SrAl2As2 (P63/mmc)

The starting structure is a guess, made by putting other elements into another crystal's structure, and relaxing or resizing it with learned potentials.

We optimised the atoms and lattice with plane-wave r2SCAN in VASP, keeping the symmetry. We then ran the hybrid HSE06 (VASP) on the result. For comparison we relaxed it with PBEsol (VASP) and the machine-learned potential PET-OMAD-S.

Computing times, on virtual CPUs of a shared Intel Xeon server
Method | k-points | One run
r2SCAN (VASP) | 7×7×2 | not given
r2SCAN (GPAW) | 7×7×2 | 2.7 min on 2 CPUs
PBEsol (VASP) | 7×7×2 | not given
r2SCAN+D3(BJ) (GPAW) | 7×7×2 | 3.7 min on 2 CPUs
TASK (GPAW) | 7×7×2 | 2.1 min on 2 CPUs
r2SCAN0 (VASP) | 4×4×1 | not given
HSE06 (VASP) | 4×4×1 | not given
PET-OMAD-S | n/a | under 1 s on 1 CPU
One run is the wall time to compute the 10-atom cell from scratch, at fixed geometry with those k-points, plus any analysis of its bands, orbitals and charges, which differs between methods.

The crystal is hexagonal (P63/mmc). Its primitive cell in extended XYZ format, in Å:
10
Lattice="4.0362 0 0 -2.0181 3.4955 0 0 0 17.5661" pbc="T T T"
Al 0 2.33 3.104
Al 2.018 1.165 14.462
Al 2.018 1.165 11.887
Al 0 2.33 5.679
As 0 2.33 10.881
As 2.018 1.165 6.685
As 2.018 1.165 2.098
As 0 2.33 15.468
Sr 0 0 0
Sr 0 0 8.783

At 0 K, r2SCAN finds no imaginary vibration at the zone centre.

Property | Method and value
Band gap (eV) | r2SCAN gives 0.43, HSE06 gives 0.69, PBEsol gives 0.08
Formation energy (eV/atom) | r2SCAN gives −0.824, PBEsol gives −0.650, PET-OMAD-S gives −0.656
Volume per atom (Å³) | r2SCAN gives 24.78, PBEsol gives 24.44, PET-OMAD-S gives 24.35
Bulk modulus (GPa) | PBEsol gives 59, PET-OMAD-S gives 56
Harmonic-mean electron mass (m_e) | r2SCAN gives 0.316
Harmonic-mean hole mass (m_e) | r2SCAN gives 0.19

In r2SCAN the gap is indirect; the valence edge is mainly As p. r2SCAN0 typically makes a semiconductor's gap 0.7 eV too wide. The hybrid r2SCAN0 in the program VASP disagrees on the band gap, giving 1.48 eV. TASK in the program GPAW disagrees on the band gap, giving 0.94 eV.